Relaxed structures: P63/mcm Hf5Ge3(0001) on Fm-3m Ir(111)

1 cell of Hf5Ge3(0001) on 9 of Ir(111), with [2-1-10] along [10-1]; the film is strained by +2.5% and +2.5% in the plane and −1.0% along its normal. The learned potential PET-MAD placed the film on the substrate, for up to three pairs of terminations. DFT then relaxed up to 6 Å on each side of the interface, with the rest of the substrate held and the rest of the film rigid, and the same atoms of each slab alone.

The interface (15 Ge, 25 Hf and 54 Ir atoms), relaxed in r2SCAN+rVV10:
94
Lattice="8.1302 0 0 -4.0651 7.0409 0 0 0 38.4" pbc="T T F"
Ir 1.359 0.781 6.573
Ir 4.069 0.781 6.573
Ir 6.779 0.781 6.573
Ir 0.004 3.128 6.573
Ir 2.714 3.128 6.573
Ir 5.424 3.128 6.573
Ir -1.351 5.475 6.573
Ir 1.359 5.475 6.573
Ir 4.069 5.475 6.573
Ir 0.003 1.563 8.737
Ir 2.713 1.563 8.737
Ir 5.423 1.563 8.737
Ir -1.352 3.91 8.737
Ir 1.358 3.91 8.737
Ir 4.068 3.91 8.737
Ir -2.707 6.257 8.737
Ir 0.003 6.257 8.737
Ir 2.713 6.257 8.737
Ir 0 0 10.938
Ir 2.71 0 10.938
Ir 5.42 0 10.938
Ir -1.355 2.347 10.938
Ir 1.355 2.347 10.938
Ir 4.065 2.347 10.938
Ir -2.71 4.694 10.938
Ir 0 4.694 10.938
Ir 2.71 4.694 10.938
Ir 1.357 0.767 13.149
Ir 0.025 3.132 13.147
Ir 4.074 0.78 13.174
Ir 6.772 0.79 13.153
Ir 2.714 3.121 13.161
Ir 5.432 3.126 13.156
Ir -1.345 5.472 13.173
Ir 1.359 5.475 13.171
Ir 4.069 5.481 13.158
Ir 2.674 1.542 15.348
Ir 0 1.565 15.346
Ir -1.316 3.899 15.345
Ir 4.064 3.912 15.322
Ir 2.706 6.307 15.345
Ir 5.416 1.576 15.389
Ir 1.362 3.91 15.39
Ir -2.712 6.254 15.386
Ir -0.005 6.259 15.389
Ir 3.929 2.401 17.523
Ir 5.425 4.583 17.536
Ir 2.782 4.782 17.536
Ir 8.083 0.055 17.64
Ir 5.324 0.064 17.661
Ir -1.328 2.344 17.679
Ir 1.306 2.315 17.671
Ir 0.057 4.737 17.658
Ir -1.391 6.965 17.684
Ge 2.474 1.243 19.714
Ge -1.008 3.926 19.692
Ge 2.503 6.615 19.694
Hf 5.092 2.174 19.775
Hf 2.01 3.886 19.772
Hf -3.106 5.721 19.764
Hf -0.019 6.27 20.524
Hf -0.037 1.588 20.583
Ge 5.649 1.15 22.315
Hf 3.039 2.158 22.313
Hf -2.044 3.936 22.316
Ge 0.84 3.912 22.313
Hf 3.008 5.689 22.316
Ge -2.491 6.707 22.315
Hf -0.025 1.582 23.581
Hf -0.019 6.268 23.565
Ge 2.47 1.192 25.017
Hf 5.069 2.138 25.016
Ge -0.95 3.922 25.014
Hf 1.986 3.913 25.015
Hf -3.069 5.7 25.014
Ge 2.464 6.637 25.015
Hf -0.027 1.57 26.376
Hf -0.026 6.263 26.378
Ge 5.616 1.184 27.744
Ge 0.884 3.914 27.744
Ge -2.514 6.647 27.745
Hf 2.996 2.111 27.769
Hf -2.013 3.917 27.766
Hf 2.998 5.715 27.766
Hf -0.028 1.569 29.139
Hf -0.027 6.262 29.139
Hf 5.043 2.177 30.314
Hf 2.02 3.917 30.314
Hf -3.083 5.661 30.314
Ge 2.435 1.151 30.623
Ge -0.894 3.92 30.622
Ge 2.441 6.683 30.622
Hf -0.037 1.576 31.84
Hf -0.031 6.274 31.84

The strained slab of P63/mcm Hf5Ge3(0001) alone (15 Ge and 25 Hf atoms), relaxed in r2SCAN+rVV10:
40
Lattice="8.1302 0 0 -4.0651 7.0409 0 0 0 25.6" pbc="T T F"
Ge 2.526 1.23 6.576
Ge -0.961 3.892 6.608
Ge 2.511 6.582 6.609
Hf 5.091 2.116 6.827
Hf 2.015 3.894 6.828
Hf -3.08 5.6 6.87
Hf 0.019 1.548 7.772
Hf -0.011 6.257 7.771
Ge 5.663 1.145 9.368
Hf 3.067 2.166 9.377
Hf -1.997 3.898 9.407
Ge 0.886 3.903 9.367
Hf 3.034 5.689 9.408
Ge -2.463 6.67 9.369
Hf 0.01 1.567 10.694
Hf 0.012 6.258 10.692
Ge 2.503 1.181 12.102
Hf 5.102 2.127 12.1
Ge -0.917 3.911 12.099
Hf 2.019 3.901 12.099
Hf -3.036 5.688 12.098
Ge 2.497 6.626 12.099
Hf 0.006 1.559 13.461
Hf 0.007 6.252 13.462
Ge 5.65 1.172 14.828
Ge 0.917 3.903 14.829
Ge -2.481 6.636 14.829
Hf 3.029 2.1 14.854
Hf -1.98 3.905 14.85
Hf 3.031 5.703 14.851
Hf 0.005 1.557 16.224
Hf 0.006 6.251 16.224
Hf 5.077 2.166 17.398
Hf 2.054 3.906 17.398
Hf -3.05 5.65 17.399
Ge 2.468 1.139 17.708
Ge -0.861 3.909 17.707
Ge 2.474 6.671 17.707
Hf -0.004 1.565 18.925
Hf 0.003 6.263 18.925

The interface (15 Ge, 25 Hf and 54 Ir atoms), relaxed in r2SCAN+rVV10:
94
Lattice="8.1302 0 0 -4.0651 7.0409 0 0 0 38.4" pbc="T T F"
Ir 1.359 0.781 6.601
Ir 4.069 0.781 6.601
Ir 6.779 0.781 6.601
Ir 0.004 3.128 6.601
Ir 2.714 3.128 6.601
Ir 5.424 3.128 6.601
Ir -1.351 5.475 6.601
Ir 1.359 5.475 6.601
Ir 4.069 5.475 6.601
Ir 0.003 1.563 8.765
Ir 2.713 1.563 8.765
Ir 5.423 1.563 8.765
Ir -1.352 3.91 8.765
Ir 1.358 3.91 8.765
Ir 4.068 3.91 8.765
Ir -2.707 6.257 8.765
Ir 0.003 6.257 8.765
Ir 2.713 6.257 8.765
Ir 0 0 10.966
Ir 2.71 0 10.966
Ir 5.42 0 10.966
Ir -1.355 2.347 10.966
Ir 1.355 2.347 10.966
Ir 4.065 2.347 10.966
Ir -2.71 4.694 10.966
Ir 0 4.694 10.966
Ir 2.71 4.694 10.966
Ir 1.36 0.763 13.203
Ir 4.077 0.784 13.163
Ir 6.781 0.777 13.173
Ir 0.011 3.137 13.193
Ir 2.717 3.125 13.181
Ir 5.43 3.118 13.159
Ir -1.355 5.477 13.213
Ir 1.358 5.464 13.193
Ir 4.084 5.482 13.198
Ir -0.015 1.586 15.383
Ir 2.71 1.586 15.359
Ir 5.421 1.571 15.354
Ir -1.363 3.902 15.37
Ir 1.353 3.916 15.438
Ir 4.046 3.902 15.368
Ir 0.006 6.274 15.378
Ir 2.69 6.263 15.365
Ir -2.713 6.263 15.652
Ir 3.193 0.316 17.553
Ir 7.641 0.259 17.566
Ir 1.355 2.127 17.584
Ir 5.421 4.127 17.554
Ir -0.229 4.827 17.592
Ir 2.892 4.8 17.572
Ir -1.112 2.473 18.67
Ir 3.84 2.489 18.701
Ir 1.354 6.762 18.671
Hf -2.696 6.251 19.021
Hf 1.339 3.923 19.454
Ge 0.469 1.579 20.873
Ge 3.812 4.332 20.88
Ge -0.252 5.84 20.897
Hf 3.358 1.553 20.991
Hf -1.725 3.336 20.964
Hf 2.384 6.852 20.97
Hf -2.73 6.27 22.133
Hf 1.352 3.912 22.276
Ge 2.237 1.547 23.643
Hf -0.65 1.585 23.641
Hf 4.364 3.359 23.647
Ge -1.145 4.35 23.625
Ge 2.948 5.876 23.64
Hf 0.34 6.845 23.648
Hf 1.344 3.919 24.99
Hf -2.72 6.266 24.992
Ge 0.421 1.577 26.352
Hf 3.357 1.568 26.353
Hf -1.698 3.355 26.352
Ge 3.835 4.292 26.353
Ge -0.224 5.888 26.355
Hf 2.375 6.835 26.354
Hf 1.347 3.917 27.756
Hf -2.721 6.265 27.755
Hf -0.68 1.571 29.055
Ge 2.235 1.569 29.105
Hf 4.387 3.34 29.051
Ge -1.132 4.319 29.107
Ge 2.934 5.861 29.107
Hf 0.32 6.836 29.054
Hf 1.345 3.917 30.663
Hf -2.723 6.267 30.662
Hf 3.505 1.57 31.636
Hf -1.758 3.232 31.645
Hf 2.302 6.958 31.641
Ge 0.421 1.571 31.776
Ge 3.846 4.287 31.771
Ge -0.224 5.893 31.777

The strained slab of P63/mcm Hf5Ge3(0001) alone (15 Ge and 25 Hf atoms), relaxed in r2SCAN+rVV10:
40
Lattice="8.1302 0 0 -4.0651 7.0409 0 0 0 25.6" pbc="T T F"
Hf 1.314 3.922 6.702
Hf -2.688 6.227 6.703
Ge 0.479 1.568 7.845
Ge 3.826 4.328 7.85
Ge -0.245 5.838 7.901
Hf 3.385 1.58 8.223
Hf -1.719 3.284 8.186
Hf 2.384 6.852 8.221
Hf 1.368 3.916 9.38
Hf -2.715 6.274 9.381
Hf -0.629 1.576 10.754
Ge 2.27 1.575 10.804
Hf 4.387 3.373 10.754
Ge -1.12 4.322 10.765
Ge 2.937 5.885 10.804
Hf 0.337 6.846 10.774
Hf 1.356 3.916 12.138
Hf -2.709 6.263 12.139
Ge 0.433 1.574 13.5
Hf 3.368 1.564 13.5
Hf -1.686 3.351 13.499
Ge 3.846 4.289 13.5
Ge -0.212 5.885 13.503
Hf 2.386 6.831 13.501
Hf 1.358 3.913 14.903
Hf -2.709 6.261 14.902
Hf -0.669 1.568 16.202
Hf 4.399 3.337 16.198
Hf 0.332 6.833 16.202
Ge 2.247 1.566 16.253
Ge -1.121 4.315 16.254
Ge 2.946 5.857 16.255
Hf 1.357 3.914 17.811
Hf -2.712 6.263 17.809
Hf 3.517 1.566 18.783
Hf -1.746 3.228 18.792
Hf 2.314 6.954 18.788
Ge 0.433 1.568 18.923
Ge 3.857 4.284 18.918
Ge -0.212 5.889 18.924

The interface (15 Ge, 25 Hf and 54 Ir atoms), relaxed in r2SCAN+rVV10:
94
Lattice="8.1302 0 0 -4.0651 7.0409 0 0 0 40.32" pbc="T T F"
Ir 1.359 0.781 7.269
Ir 4.069 0.781 7.269
Ir 6.779 0.781 7.269
Ir 0.004 3.128 7.269
Ir 2.714 3.128 7.269
Ir 5.424 3.128 7.269
Ir -1.351 5.475 7.269
Ir 1.359 5.475 7.269
Ir 4.069 5.475 7.269
Ir 0.003 1.563 9.433
Ir 2.713 1.563 9.433
Ir 5.423 1.563 9.433
Ir -1.352 3.91 9.433
Ir 1.358 3.91 9.433
Ir 4.068 3.91 9.433
Ir -2.707 6.257 9.433
Ir 0.003 6.257 9.433
Ir 2.713 6.257 9.433
Ir 0 0 11.635
Ir 2.71 0 11.635
Ir 5.42 0 11.635
Ir -1.355 2.347 11.635
Ir 1.355 2.347 11.635
Ir 4.065 2.347 11.635
Ir -2.71 4.694 11.635
Ir 0 4.694 11.635
Ir 2.71 4.694 11.635
Ir 5.412 3.12 13.836
Ir -1.371 5.474 13.833
Ir 4.089 5.485 13.829
Ir 1.356 0.769 13.872
Ir 4.063 0.788 13.858
Ir 6.795 0.785 13.85
Ir 0.016 3.124 13.873
Ir 2.713 3.126 13.882
Ir 1.362 5.467 13.856
Ir -1.397 3.919 16.008
Ir 4.07 3.955 16.038
Ir -0.064 6.24 15.99
Ir 2.753 6.271 15.992
Ir 0.007 1.557 16.123
Ir 2.693 1.553 16.095
Ir 5.417 1.59 16.051
Ir 1.361 3.934 16.093
Ir -2.714 6.259 16.206
Ir 1.308 6.846 18.024
Ir -1.277 2.496 18.218
Ir 3.923 2.54 18.19
Ir -0.109 4.744 18.212
Ir 1.368 2.442 18.427
Ir 8.047 0.091 18.486
Ir 2.684 4.789 18.53
Ir 2.743 0.098 18.618
Ir 5.369 4.757 18.839
Hf 5.344 1.3 19.853
Hf 0.351 1.723 20.737
Hf 0.416 5.425 20.676
Hf 3.336 3.53 20.778
Ge -1.683 3.578 20.823
Ge 3.021 6.321 20.797
Ge 2.968 0.771 21.06
Hf -2.689 5.841 21.935
Hf 5.485 1.254 22.38
Hf -0.632 3.572 23.521
Hf 2.418 5.328 23.515
Ge -0.2 6.282 23.538
Ge -0.149 0.797 23.555
Hf 2.417 1.792 23.621
Ge 4.549 3.596 23.565
Hf -2.653 5.898 24.87
Hf 5.46 1.203 24.974
Ge 2.983 0.829 26.3
Hf 0.385 1.769 26.297
Ge -1.736 3.546 26.297
Hf 3.463 3.552 26.298
Hf 0.375 5.326 26.296
Ge 2.974 6.273 26.297
Hf 5.473 1.202 27.66
Hf -2.658 5.896 27.659
Ge -0.152 0.794 29.029
Hf 2.454 1.753 29.038
Hf -0.667 3.538 29.038
Ge 4.573 3.577 29.028
Hf 2.434 5.348 29.041
Ge -0.198 6.276 29.027
Hf 5.471 1.204 30.366
Hf -2.664 5.893 30.616
Hf 0.433 1.85 31.561
Hf 3.358 3.561 31.558
Hf 0.414 5.251 31.564
Ge 3.029 0.804 31.805
Ge -1.786 3.514 31.813
Ge 2.972 6.34 31.825
Hf 5.454 1.207 33.057

The strained slab of P63/mcm Hf5Ge3(0001) alone (15 Ge and 25 Hf atoms), relaxed in r2SCAN+rVV10:
40
Lattice="8.1302 0 0 -4.0651 7.0409 0 0 0 26.88" pbc="T T F"
Hf 5.484 1.243 6.719
Ge 3.018 0.859 7.857
Ge -1.76 3.571 7.85
Ge 2.983 6.359 7.876
Hf 0.436 1.896 8.182
Hf 3.377 3.597 8.178
Hf 0.425 5.299 8.193
Hf -2.645 5.948 9.11
Hf 5.473 1.251 9.358
Ge -0.154 0.831 10.72
Hf 2.454 1.8 10.709
Hf -0.669 3.599 10.699
Ge 4.574 3.631 10.709
Hf 2.434 5.386 10.706
Ge -0.191 6.332 10.725
Hf -2.649 5.944 12.043
Hf 5.474 1.259 12.061
Ge 2.992 0.883 13.447
Hf 0.394 1.823 13.445
Ge -1.727 3.599 13.445
Hf 3.472 3.606 13.446
Hf 0.384 5.38 13.444
Ge 2.983 6.327 13.444
Hf 5.482 1.256 14.808
Hf -2.65 5.95 14.806
Ge -0.143 0.848 16.176
Hf 2.463 1.807 16.186
Hf -0.658 3.592 16.185
Ge 4.582 3.631 16.176
Hf 2.443 5.402 16.189
Ge -0.189 6.33 16.175
Hf 5.48 1.258 17.514
Hf -2.655 5.947 17.764
Hf 0.442 1.904 18.709
Hf 3.367 3.615 18.705
Hf 0.423 5.304 18.712
Ge 3.038 0.858 18.953
Ge -1.777 3.568 18.961
Ge 2.981 6.394 18.973
Hf 5.463 1.261 20.204
